Relaxed structures from a DFT study of S at the coincidence interface of Rh(111) with Al-terminated α-Al2O3(0001)

They can include metastable forms and reference structures, such as a clean host or a free molecule. Learned potentials proposed many of the starting structures, and made any amorphous part.

A periodic cell (Al32O48Rh83S), relaxed in r2SCAN with the first 28 atoms held:
164
Lattice="8.0621 4.6547 0 -8.0621 4.6547 0 0 0 24.9" pbc="T T T"
O 1.308 0.843 20.363
O 2.65 3.04 20.363
O 0.077 3.103 20.363
O -2.723 3.17 20.363
O 5.339 3.17 20.363
O -3.954 5.43 20.363
O -1.381 5.367 20.363
O 4.108 5.43 20.363
O 6.681 5.367 20.363
O 1.308 5.498 20.363
O 2.65 7.694 20.363
O 0.077 7.758 20.363
Al -1.342 2.329 20.955
Al -5.374 4.656 20.955
Al 2.689 4.656 20.955
Al -1.342 6.983 20.955
Rh 0.012 1.549 23.277
Rh 2.687 1.564 23.277
Rh -4.019 3.876 23.277
Rh -1.344 3.892 23.277
Rh 1.336 3.872 23.277
Rh 4.043 3.876 23.277
Rh 6.718 3.892 23.277
Rh -2.695 6.2 23.277
Rh 0.012 6.203 23.277
Rh 2.687 6.219 23.277
Rh 5.367 6.2 23.277
Rh 1.336 8.527 23.277
Rh -1.345 0.79 0.539
Rh -5.375 3.117 0.541
Rh -2.68 3.098 0.541
Rh -0.015 3.099 0.539
Rh 2.687 3.119 0.539
Rh -6.711 5.424 0.54
Rh -4.045 5.426 0.54
Rh -1.346 5.444 0.539
Rh 1.352 5.424 0.54
Rh 4.017 5.427 0.541
Rh -2.679 7.753 0.54
Rh -0.014 7.755 0.54
Rh -0.002 0.003 2.713
Rh -4.034 2.331 2.71
Rh -1.346 2.33 2.729
Rh 1.342 2.331 2.704
Rh 4.028 2.332 2.707
Rh -5.379 4.659 2.727
Rh -2.691 4.66 2.71
Rh -0.004 4.657 2.706
Rh 2.683 4.657 2.73
Rh 5.373 4.658 2.708
Rh -1.346 6.984 2.726
Rh 1.34 6.985 2.706
Rh -2.694 1.556 4.919
Rh -0.004 1.556 4.916
Rh 2.684 1.555 4.917
Rh -6.719 3.88 4.923
Rh -4.035 3.882 4.92
Rh -1.35 3.883 4.918
Rh 1.343 3.887 4.912
Rh 4.026 3.884 4.918
Rh 6.713 3.882 4.916
Rh -2.692 6.205 4.912
Rh -0.004 6.208 4.917
Rh 2.683 6.211 4.92
Rh -1.346 0.78 7.104
Rh 1.336 0.786 7.121
Rh -5.387 3.112 7.11
Rh -2.693 3.109 7.12
Rh 0.01 3.115 7.094
Rh 2.688 3.113 7.122
Rh -4.042 5.436 7.122
Rh -1.35 5.43 7.122
Rh 1.337 5.438 7.123
Rh 4.024 5.435 7.122
Rh -2.691 7.746 7.097
Rh -0.014 7.761 7.121
Rh -4.066 2.348 9.336
Rh 1.34 2.341 9.281
Rh 4.021 2.34 9.32
Rh -1.345 2.35 9.27
Rh -8.051 4.649 9.3
Rh 5.355 4.649 9.267
Rh -5.388 4.665 9.302
Rh -2.711 4.668 9.302
Rh -0.015 4.659 9.319
Rh 2.666 4.67 9.317
Rh -1.356 6.981 9.296
Rh 1.329 6.989 9.291
S -2.311 1.353 11.117
Rh 2.609 1.536 11.496
Rh -0.005 1.628 11.503
Rh -1.466 3.841 11.505
Rh 1.395 3.829 11.482
Rh 6.639 3.851 11.504
Rh -4.065 3.99 11.489
Rh 4.002 4 11.506
Rh -2.621 6.18 11.48
Rh 2.57 6.178 11.489
Rh -0.028 6.286 11.498
Rh 1.398 8.5 11.48
Al 4.033 2.332 13.43
Al -0.009 4.644 13.43
Al 4.086 6.941 13.358
Al 0 9.306 13.456
O 2.571 1.516 13.807
O 0.027 1.667 13.827
O -1.471 3.837 13.816
O 1.426 3.789 13.81
O 6.596 3.849 13.819
O -3.994 3.965 13.791
O 4.062 4 13.809
O -2.605 6.114 13.815
O 2.591 6.179 13.79
O 0.032 6.318 13.808
O 1.43 8.44 13.811
O 5.44 6.112 13.927
Al -1.354 2.32 14.816
Al -5.364 4.641 14.78
Al 2.688 4.658 14.788
Al -1.346 6.982 14.793
Al 1.352 6.981 15.041
Al 1.343 2.324 15.053
Al -2.686 4.645 15.052
Al 5.372 4.672 15.073
O -1.327 0.871 16.012
O -2.595 3.065 16.013
O -0.082 3.062 15.98
O -5.364 3.198 15.975
O 2.695 3.195 15.97
O -6.631 5.37 15.973
O -4.116 5.384 15.967
O 1.422 5.378 15.965
O 3.928 5.374 16.007
O -1.336 5.528 15.975
O -2.606 7.705 15.98
O -0.083 7.714 15.972
Al -4.028 2.328 16.917
Al -8.055 4.652 16.921
Al 0.003 4.655 16.914
Al -4.031 6.98 16.913
Al -1.342 2.327 17.405
Al -5.373 4.652 17.39
Al 2.696 4.658 17.394
Al -1.342 6.982 17.395
O 0.026 1.446 18.193
O 2.773 1.62 18.182
O -4.013 3.774 18.189
O 4.052 3.768 18.189
O 1.247 3.918 18.183
O 6.805 3.946 18.191
O -1.254 3.951 18.193
O 0.022 6.101 18.183
O -2.788 6.24 18.183
O 5.273 6.242 18.194
O 2.769 6.279 18.189
O 1.244 8.57 18.186
Al 1.346 2.329 19.241
Al -2.686 4.655 19.242
Al 5.376 4.654 19.243
Al 1.346 6.983 19.242
Al 0.002 0.002 19.496
Al -4.03 2.328 19.494
Al 4.033 2.328 19.493
Al 0.002 4.656 19.493

A periodic cell (Al32O48Rh83S), relaxed in r2SCAN with the first 28 atoms held:
164
Lattice="8.0621 4.6547 0 -8.0621 4.6547 0 0 0 24.9" pbc="T T T"
O 1.308 0.843 20.363
O 2.65 3.04 20.363
O 0.077 3.103 20.363
O -2.723 3.17 20.363
O 5.339 3.17 20.363
O -3.954 5.43 20.363
O -1.381 5.367 20.363
O 4.108 5.43 20.363
O 6.681 5.367 20.363
O 1.308 5.498 20.363
O 2.65 7.694 20.363
O 0.077 7.758 20.363
Al -1.342 2.329 20.955
Al -5.374 4.656 20.955
Al 2.689 4.656 20.955
Al -1.342 6.983 20.955
Rh 0.012 1.549 23.277
Rh 2.687 1.564 23.277
Rh -4.019 3.876 23.277
Rh -1.344 3.892 23.277
Rh 1.336 3.872 23.277
Rh 4.043 3.876 23.277
Rh 6.718 3.892 23.277
Rh -2.695 6.2 23.277
Rh 0.012 6.203 23.277
Rh 2.687 6.219 23.277
Rh 5.367 6.2 23.277
Rh 1.336 8.527 23.277
Rh -1.345 0.789 0.54
Rh -5.376 3.117 0.54
Rh -2.68 3.096 0.539
Rh -0.015 3.098 0.537
Rh 2.686 3.117 0.54
Rh -6.709 5.422 0.542
Rh -4.046 5.426 0.539
Rh -1.345 5.446 0.542
Rh 1.352 5.422 0.539
Rh 4.014 5.425 0.542
Rh -2.679 7.749 0.54
Rh -0.015 7.753 0.538
Rh -0.003 0.002 2.706
Rh -1.349 2.328 2.729
Rh 1.339 2.327 2.703
Rh 4.027 2.329 2.709
Rh -5.372 4.653 2.737
Rh -2.691 4.656 2.702
Rh -0.006 4.655 2.706
Rh 2.678 4.653 2.738
Rh 5.369 4.655 2.702
Rh -1.347 6.99 2.736
Rh 1.339 6.983 2.705
Rh 4.027 6.981 2.706
Rh -0.01 1.554 4.917
Rh 2.676 1.556 4.919
Rh -4.043 3.881 4.911
Rh -1.352 3.877 4.915
Rh 1.337 3.882 4.917
Rh 4.025 3.877 4.919
Rh 6.71 3.876 4.911
Rh -2.697 6.202 4.916
Rh -0.005 6.204 4.917
Rh 2.678 6.209 4.92
Rh 5.367 6.206 4.916
Rh 1.33 8.535 4.914
Rh 1.32 0.774 7.116
Rh -5.383 3.112 7.116
Rh -2.707 3.097 7.104
Rh -0.023 3.095 7.099
Rh 2.683 3.106 7.127
Rh 5.367 3.099 7.117
Rh -4.041 5.437 7.118
Rh -1.362 5.42 7.112
Rh 1.343 5.436 7.125
Rh 4.038 5.439 7.122
Rh 6.701 5.424 7.111
Rh -0.007 7.754 7.116
Rh 1.335 2.319 9.276
Rh 4.041 2.333 9.324
Rh -2.699 4.632 9.264
Rh -5.364 4.684 9.294
Rh 0.003 4.691 9.302
Rh 2.697 4.669 9.304
Rh 5.373 4.654 9.266
Rh -1.328 6.989 9.293
Rh 1.354 7.005 9.287
Rh 4.019 6.982 9.303
Rh -0.014 9.298 9.296
S -0.961 2.638 9.654
Rh 5.401 6.172 11.418
Rh 2.627 1.519 11.493
Rh 0.013 1.636 11.508
Rh -6.65 3.851 11.482
Rh -1.425 3.863 11.518
Rh 1.424 3.851 11.509
Rh 6.634 3.858 11.466
Rh -4.039 3.957 11.469
Rh 4.028 3.969 11.48
Rh -2.626 6.176 11.48
Rh 2.604 6.171 11.486
Rh 0 6.315 11.495
Al -4.013 2.316 13.408
Al 4.04 2.334 13.426
Al 0.011 4.663 13.439
Al -0.005 9.293 13.439
O 2.579 1.522 13.812
O 0.039 1.657 13.817
O 1.435 3.79 13.818
O 6.593 3.846 13.822
O -1.453 3.857 13.825
O -3.99 3.985 13.819
O 4.069 4 13.821
O -2.599 6.117 13.817
O 5.469 6.122 13.838
O 2.578 6.18 13.817
O 0.038 6.333 13.815
O 1.435 8.447 13.818
Al -1.337 2.328 14.798
Al -5.365 4.652 14.79
Al 2.694 4.658 14.796
Al -1.343 6.983 14.798
Al 1.351 2.325 15.053
Al -2.685 4.652 15.055
Al 5.379 4.661 15.057
Al 1.352 6.986 15.054
O -1.331 0.874 15.987
O -2.597 3.052 15.989
O -0.079 3.061 15.977
O -5.364 3.203 15.983
O 2.698 3.201 15.979
O -6.631 5.376 15.978
O -4.114 5.388 15.978
O 1.427 5.378 15.976
O 3.945 5.387 15.987
O -1.333 5.529 15.98
O -2.603 7.705 15.984
O -0.083 7.717 15.979
Al -4.027 2.329 16.918
Al -8.057 4.656 16.919
Al 0.004 4.655 16.918
Al -4.028 6.983 16.918
Al -1.342 2.328 17.398
Al -5.372 4.655 17.395
Al 2.692 4.656 17.398
Al -1.341 6.984 17.398
O 0.023 1.446 18.188
O 2.773 1.622 18.186
O -4.009 3.773 18.188
O 4.053 3.772 18.188
O 1.245 3.917 18.186
O -1.256 3.95 18.188
O 6.805 3.95 18.188
O 0.022 6.101 18.186
O -2.787 6.243 18.187
O 5.275 6.243 18.189
O 2.772 6.278 18.188
O 1.244 8.572 18.187
Al 1.346 2.329 19.243
Al -2.686 4.655 19.244
Al 5.377 4.655 19.244
Al 1.346 6.983 19.244
Al 0.001 0.001 19.496
Al -4.03 2.328 19.495
Al 4.033 2.328 19.495
Al 0.002 4.656 19.495

A periodic cell (Al32O48Rh83S), relaxed in r2SCAN with the first 28 atoms held:
164
Lattice="8.0621 4.6547 0 -8.0621 4.6547 0 0 0 24.9" pbc="T T T"
O 1.308 0.843 20.363
O 2.65 3.04 20.363
O 0.077 3.103 20.363
O -2.723 3.17 20.363
O 5.339 3.17 20.363
O -3.954 5.43 20.363
O -1.381 5.367 20.363
O 4.108 5.43 20.363
O 6.681 5.367 20.363
O 1.308 5.498 20.363
O 2.65 7.694 20.363
O 0.077 7.758 20.363
Al -1.342 2.329 20.955
Al -5.374 4.656 20.955
Al 2.689 4.656 20.955
Al -1.342 6.983 20.955
Rh 0.012 1.549 23.277
Rh 2.687 1.564 23.277
Rh -4.019 3.876 23.277
Rh -1.344 3.892 23.277
Rh 1.336 3.872 23.277
Rh 4.043 3.876 23.277
Rh 6.718 3.892 23.277
Rh -2.695 6.2 23.277
Rh 0.012 6.203 23.277
Rh 2.687 6.219 23.277
Rh 5.367 6.2 23.277
Rh 1.336 8.527 23.277
Rh -1.345 0.785 0.544
Rh -5.375 3.114 0.54
Rh -2.678 3.096 0.54
Rh -0.011 3.096 0.54
Rh 2.687 3.114 0.539
Rh -6.708 5.423 0.539
Rh -4.04 5.424 0.541
Rh -1.344 5.442 0.54
Rh 1.353 5.424 0.542
Rh 4.02 5.424 0.539
Rh -2.677 7.75 0.54
Rh -0.011 7.75 0.54
Rh -1.345 2.323 2.724
Rh 1.342 2.325 2.711
Rh -2.681 4.649 2.716
Rh 5.369 4.649 2.717
Rh -5.373 4.654 2.723
Rh 0.002 4.652 2.707
Rh 2.686 4.653 2.725
Rh 8.061 4.653 2.707
Rh -4.033 6.979 2.708
Rh -1.344 6.98 2.727
Rh 1.343 6.987 2.717
Rh 4.031 6.979 2.709
Rh -0.002 1.547 4.918
Rh 2.682 1.549 4.918
Rh -4.038 3.875 4.917
Rh -1.352 3.876 4.91
Rh 1.343 3.87 4.922
Rh 4.03 3.874 4.918
Rh -2.693 6.205 4.918
Rh -0.004 6.196 4.915
Rh 2.686 6.196 4.919
Rh 5.371 6.203 4.921
Rh -1.346 8.527 4.922
Rh 1.34 8.523 4.911
Rh -1.331 0.782 7.122
Rh -2.692 3.099 7.119
Rh -0.018 3.096 7.113
Rh 2.663 3.085 7.118
Rh -6.733 5.414 7.103
Rh -4.048 5.421 7.111
Rh -1.348 5.431 7.114
Rh 1.331 5.413 7.117
Rh 4.03 5.428 7.127
Rh -2.678 7.756 7.124
Rh 0.004 7.75 7.118
Rh 2.691 7.75 7.118
Rh -4.017 2.339 9.323
Rh -1.34 2.33 9.282
Rh -5.398 4.664 9.279
Rh -2.668 4.666 9.28
Rh -0.015 4.655 9.297
Rh 2.681 4.662 9.296
Rh 5.397 4.66 9.29
Rh -3.976 6.969 9.305
Rh -1.31 6.985 9.301
Rh 1.379 6.982 9.282
Rh -0.003 9.305 9.309
S 1.836 2.498 9.595
Rh -0.019 1.594 11.429
Rh -1.408 3.819 11.466
Rh 1.413 3.839 11.495
Rh -4.026 3.953 11.481
Rh 4.045 3.964 11.511
Rh -5.442 6.153 11.508
Rh -2.595 6.151 11.494
Rh 2.623 6.172 11.491
Rh 5.447 6.157 11.48
Rh 0.011 6.282 11.483
Rh -1.421 8.483 11.489
Rh 1.404 8.487 11.471
Al -0.001 0.021 13.409
Al -4.021 2.331 13.425
Al -0.016 4.658 13.434
Al -4.021 6.984 13.435
O 2.578 1.524 13.819
O 0.047 1.674 13.842
O -1.468 3.845 13.824
O 1.422 3.801 13.811
O 6.607 3.855 13.816
O -3.998 4 13.814
O 4.065 4 13.816
O -2.592 6.119 13.813
O 5.465 6.12 13.823
O 2.574 6.184 13.81
O 0.037 6.326 13.817
O 1.421 8.455 13.818
Al -1.338 2.327 14.8
Al -5.376 4.656 14.794
Al 2.685 4.661 14.79
Al -1.338 6.989 14.794
Al 1.344 6.989 15.049
Al 1.343 2.329 15.056
Al -2.685 4.654 15.056
Al 5.378 4.66 15.055
O -1.338 0.875 15.988
O -2.605 3.051 15.983
O -0.085 3.064 15.987
O -5.366 3.202 15.977
O 2.695 3.204 15.975
O -6.63 5.379 15.988
O -4.115 5.39 15.978
O 1.426 5.381 15.976
O 3.943 5.39 15.978
O -1.335 5.531 15.979
O -2.606 7.706 15.975
O -0.086 7.717 15.982
Al 0.002 0.003 16.918
Al -4.03 2.33 16.918
Al 4.032 2.33 16.916
Al 0.002 4.658 16.918
Al -1.342 2.33 17.4
Al -5.374 4.658 17.397
Al 2.689 4.657 17.395
Al -1.341 6.984 17.397
O 0.021 1.446 18.189
O 2.772 1.625 18.187
O -4.011 3.774 18.186
O 4.052 3.774 18.185
O 1.244 3.918 18.187
O -1.26 3.952 18.189
O 6.802 3.95 18.187
O 0.021 6.101 18.187
O -2.788 6.245 18.186
O 5.273 6.245 18.188
O 2.771 6.279 18.186
O 1.243 8.571 18.188
Al 1.345 2.329 19.244
Al -2.686 4.656 19.244
Al 5.376 4.656 19.243
Al 1.345 6.984 19.244
Al 0.001 0.001 19.495
Al -4.03 2.329 19.495
Al 4.032 2.329 19.495
Al 0.001 4.656 19.495

A periodic cell (Al32O48Rh83S), relaxed in r2SCAN with the first 28 atoms held:
164
Lattice="8.0621 4.6547 0 -8.0621 4.6547 0 0 0 24.9" pbc="T T T"
O 1.308 0.843 20.363
O 2.65 3.04 20.363
O 0.077 3.103 20.363
O -2.723 3.17 20.363
O 5.339 3.17 20.363
O -3.954 5.43 20.363
O -1.381 5.367 20.363
O 4.108 5.43 20.363
O 6.681 5.367 20.363
O 1.308 5.498 20.363
O 2.65 7.694 20.363
O 0.077 7.758 20.363
Al -1.342 2.329 20.955
Al -5.374 4.656 20.955
Al 2.689 4.656 20.955
Al -1.342 6.983 20.955
Rh 0.012 1.549 23.277
Rh 2.687 1.564 23.277
Rh -4.019 3.876 23.277
Rh -1.344 3.892 23.277
Rh 1.336 3.872 23.277
Rh 4.043 3.876 23.277
Rh 6.718 3.892 23.277
Rh -2.695 6.2 23.277
Rh 0.012 6.203 23.277
Rh 2.687 6.219 23.277
Rh 5.367 6.2 23.277
Rh 1.336 8.527 23.277
Rh -1.343 0.79 0.537
Rh -5.372 3.115 0.54
Rh -2.679 3.097 0.539
Rh -0.012 3.102 0.539
Rh 2.69 3.117 0.539
Rh -6.709 5.423 0.537
Rh -4.042 5.428 0.537
Rh -1.342 5.443 0.538
Rh 1.352 5.422 0.538
Rh 4.018 5.428 0.537
Rh -2.68 7.75 0.54
Rh -0.013 7.754 0.535
Rh -0.001 0.003 2.706
Rh -4.027 2.325 2.717
Rh -1.343 2.331 2.72
Rh 1.342 2.33 2.7
Rh 4.025 2.326 2.716
Rh -5.375 4.655 2.719
Rh -2.688 4.657 2.703
Rh -0.001 4.662 2.718
Rh 2.687 4.657 2.725
Rh 5.374 4.656 2.699
Rh -1.345 6.985 2.719
Rh 1.343 6.985 2.698
Rh -2.694 1.558 4.907
Rh 0 1.555 4.91
Rh 2.692 1.558 4.906
Rh -6.721 3.883 4.907
Rh -4.035 3.886 4.911
Rh -1.348 3.881 4.917
Rh 1.345 3.881 4.918
Rh 4.033 3.885 4.912
Rh 6.718 3.884 4.907
Rh -2.685 6.208 4.917
Rh -0.002 6.201 4.905
Rh 2.682 6.208 4.916
Rh -1.341 0.788 7.097
Rh 1.341 0.788 7.097
Rh -5.384 3.123 7.109
Rh -2.693 3.105 7.114
Rh -0.002 3.087 7.12
Rh 2.691 3.106 7.113
Rh 5.383 3.122 7.11
Rh -4.03 5.435 7.116
Rh -1.343 5.431 7.124
Rh 1.342 5.429 7.123
Rh 4.025 5.435 7.116
Rh -0.001 7.769 7.067
Rh -1.35 2.33 9.278
Rh 1.346 2.328 9.264
Rh -2.689 4.645 9.286
Rh -0.002 4.642 9.322
Rh 2.686 4.646 9.3
Rh -5.375 4.672 9.267
Rh 5.372 4.673 9.254
Rh -4.02 6.968 9.314
Rh -1.346 6.991 9.272
Rh 1.343 6.989 9.256
Rh 4.016 6.968 9.313
S -0.004 8.884 9.777
Rh -0.003 1.637 11.447
Rh 2.612 1.513 11.459
Rh -1.415 3.836 11.48
Rh 1.408 3.832 11.48
Rh -4.032 3.949 11.473
Rh 4.031 3.95 11.475
Rh -2.634 6.149 11.49
Rh -0.001 6.245 11.504
Rh 2.626 6.151 11.49
Rh 5.442 6.166 11.46
Rh -1.4 8.485 11.527
Rh 1.394 8.481 11.526
Al 0 4.646 13.438
Al -4.036 6.977 13.42
Al 4.035 6.977 13.42
Al 0.001 0.002 13.473
O 2.569 1.517 13.822
O 0.035 1.668 13.833
O -1.464 3.845 13.821
O 1.429 3.786 13.821
O 6.595 3.849 13.838
O -3.998 3.99 13.82
O 4.064 3.989 13.819
O -2.605 6.116 13.818
O 5.459 6.114 13.823
O 2.572 6.174 13.818
O 0.033 6.318 13.824
O 1.432 8.442 13.839
Al -1.346 2.324 14.799
Al -5.369 4.653 14.802
Al 2.688 4.651 14.794
Al -1.347 6.976 14.801
Al 1.345 2.325 15.058
Al -2.688 4.65 15.054
Al 5.371 4.652 15.06
Al 1.347 6.979 15.061
O -1.338 0.87 15.987
O -2.605 3.047 15.985
O -0.088 3.059 15.985
O -5.366 3.198 15.988
O 2.694 3.199 15.984
O -6.636 5.375 15.987
O -4.116 5.384 15.985
O 1.426 5.374 15.982
O 3.942 5.384 15.984
O -1.338 5.524 15.982
O -2.607 7.7 15.987
O -0.087 7.711 15.985
Al 0 4.653 16.92
Al -4.031 6.98 16.92
Al 4.032 6.98 16.92
Al 0.001 9.308 16.923
Al -1.342 2.327 17.399
Al -5.374 4.652 17.401
Al 2.688 4.653 17.398
Al -1.344 6.982 17.4
O 0.02 1.444 18.19
O 2.771 1.621 18.189
O -4.01 3.771 18.19
O 4.051 3.771 18.189
O -1.26 3.949 18.189
O 1.242 3.915 18.189
O 6.802 3.949 18.19
O 0.02 6.099 18.188
O -2.789 6.242 18.19
O 5.273 6.242 18.189
O 2.771 6.275 18.189
O 1.242 8.569 18.19
Al 1.345 2.328 19.244
Al -2.686 4.655 19.244
Al 5.376 4.655 19.244
Al 1.345 6.982 19.244
Al 0.001 0.001 19.497
Al -4.03 2.328 19.496
Al 4.032 2.328 19.496
Al 0.001 4.655 19.496

A periodic cell (Al32O48Rh84S), relaxed in r2SCAN with the first 28 atoms held:
165
Lattice="8.0621 4.6547 0 -8.0621 4.6547 0 0 0 24.9" pbc="T T T"
O 1.308 0.843 20.363
O 2.65 3.04 20.363
O 0.077 3.103 20.363
O -2.723 3.17 20.363
O 5.339 3.17 20.363
O -3.954 5.43 20.363
O -1.381 5.367 20.363
O 4.108 5.43 20.363
O 6.681 5.367 20.363
O 1.308 5.498 20.363
O 2.65 7.694 20.363
O 0.077 7.758 20.363
Al -1.342 2.329 20.955
Al -5.374 4.656 20.955
Al 2.689 4.656 20.955
Al -1.342 6.983 20.955
Rh 0.012 1.549 23.277
Rh 2.687 1.564 23.277
Rh -4.019 3.876 23.277
Rh -1.344 3.892 23.277
Rh 1.336 3.872 23.277
Rh 4.043 3.876 23.277
Rh 6.718 3.892 23.277
Rh -2.695 6.2 23.277
Rh 0.012 6.203 23.277
Rh 2.687 6.219 23.277
Rh 5.367 6.2 23.277
Rh 1.336 8.527 23.277
Rh -1.341 0.792 0.524
Rh -5.373 3.119 0.527
Rh -2.677 3.099 0.524
Rh -0.012 3.102 0.528
Rh 2.687 3.119 0.524
Rh -6.71 5.426 0.524
Rh -4.044 5.43 0.526
Rh -1.343 5.446 0.524
Rh 1.353 5.425 0.524
Rh 4.02 5.43 0.525
Rh -2.679 7.753 0.527
Rh -0.013 7.756 0.525
Rh -0.001 0.003 2.683
Rh -4.031 2.335 2.682
Rh -1.345 2.333 2.701
Rh 1.344 2.332 2.681
Rh 4.029 2.334 2.682
Rh -5.376 4.661 2.698
Rh -2.691 4.662 2.677
Rh -0.001 4.661 2.685
Rh 2.689 4.662 2.697
Rh 5.375 4.66 2.678
Rh -1.346 6.987 2.697
Rh 1.344 6.987 2.677
Rh -2.691 1.559 4.875
Rh -0.001 1.556 4.872
Rh 2.687 1.559 4.874
Rh -6.72 3.883 4.878
Rh -4.036 3.887 4.878
Rh -1.349 3.889 4.871
Rh 1.345 3.889 4.872
Rh 4.032 3.887 4.878
Rh 6.716 3.882 4.877
Rh -2.695 6.217 4.877
Rh -0.001 6.214 4.869
Rh 2.691 6.216 4.877
Rh -2.713 3.136 7.046
Rh -0.002 3.117 7.027
Rh 2.709 3.135 7.049
Rh -6.729 5.408 7.047
Rh 6.727 5.407 7.044
Rh -1.382 5.454 7.037
Rh 1.379 5.453 7.038
Rh -5.372 3.115 7.072
Rh 5.369 3.113 7.072
Rh -4.042 5.447 7.084
Rh 4.036 5.447 7.084
Rh -0.003 7.757 7.081
Rh -1.477 2.26 9.126
Rh 1.463 2.263 9.128
Rh -0.003 4.867 9.122
Rh 5.359 4.64 9.245
Rh -5.366 4.642 9.259
Rh -2.689 4.662 9.282
Rh 2.683 4.663 9.298
Rh 8.059 4.653 9.308
Rh -4.011 6.992 9.292
Rh -1.373 7.032 9.264
Rh 1.368 7.03 9.251
Rh 4.003 6.99 9.293
S -0.016 3.186 10.409
Rh 6.663 3.849 11.494
Rh -4.08 3.939 11.464
Rh 4.077 3.941 11.467
Rh -5.4 6.156 11.458
Rh -2.647 6.212 11.464
Rh 2.635 6.206 11.47
Rh 5.398 6.157 11.456
Rh -0.002 6.289 11.466
Rh 1.396 8.496 11.493
Rh 0.009 1.399 11.599
Rh -1.542 3.935 11.681
Rh 1.532 3.916 11.674
Al -4.033 6.972 13.432
Al 4.036 6.97 13.43
Al 0.006 4.698 13.529
Al 0.002 9.252 13.601
O 6.569 3.833 13.848
O 1.465 8.428 13.848
O 2.575 1.522 13.86
O 0.037 1.638 13.875
O 1.416 3.788 13.886
O -1.443 3.851 13.889
O -3.983 3.977 13.855
O 4.059 3.98 13.852
O -2.611 6.109 13.857
O 5.456 6.114 13.858
O 2.577 6.168 13.852
O 0.035 6.361 13.855
Al -1.347 2.311 14.832
Al -5.354 4.65 14.817
Al 2.699 4.651 14.831
Al -1.36 6.975 14.827
Al 1.353 2.315 15.094
Al -2.692 4.648 15.093
Al 5.364 4.648 15.077
Al 1.359 6.979 15.086
O -1.338 0.858 16.004
O -2.599 3.043 16.018
O -0.084 3.05 16.012
O -5.362 3.198 16.012
O 2.694 3.199 16.017
O -6.636 5.364 16.003
O -4.116 5.38 16.014
O 1.423 5.375 16.003
O 3.944 5.38 16.013
O -1.333 5.524 16.005
O -2.605 7.7 16.015
O -0.084 7.725 15.991
Al 0.003 4.651 16.941
Al -4.031 6.978 16.939
Al 4.034 6.977 16.939
Al 0.001 9.307 16.945
Al -1.343 2.328 17.419
Al -5.371 4.649 17.415
Al 2.691 4.651 17.42
Al -1.346 6.982 17.418
O 0.021 1.443 18.2
O 2.77 1.619 18.2
O -4.008 3.769 18.203
O 4.053 3.769 18.204
O 1.242 3.915 18.202
O 6.804 3.948 18.202
O -1.258 3.95 18.202
O 0.022 6.101 18.196
O -2.789 6.239 18.201
O 5.275 6.239 18.202
O 2.771 6.274 18.201
O 1.242 8.568 18.201
Al 1.346 2.327 19.251
Al -2.687 4.654 19.251
Al 5.376 4.654 19.252
Al 1.345 6.982 19.25
Al 0.001 0.001 19.506
Al -4.03 2.328 19.504
Al 4.032 2.327 19.504
Al 0.001 4.656 19.505
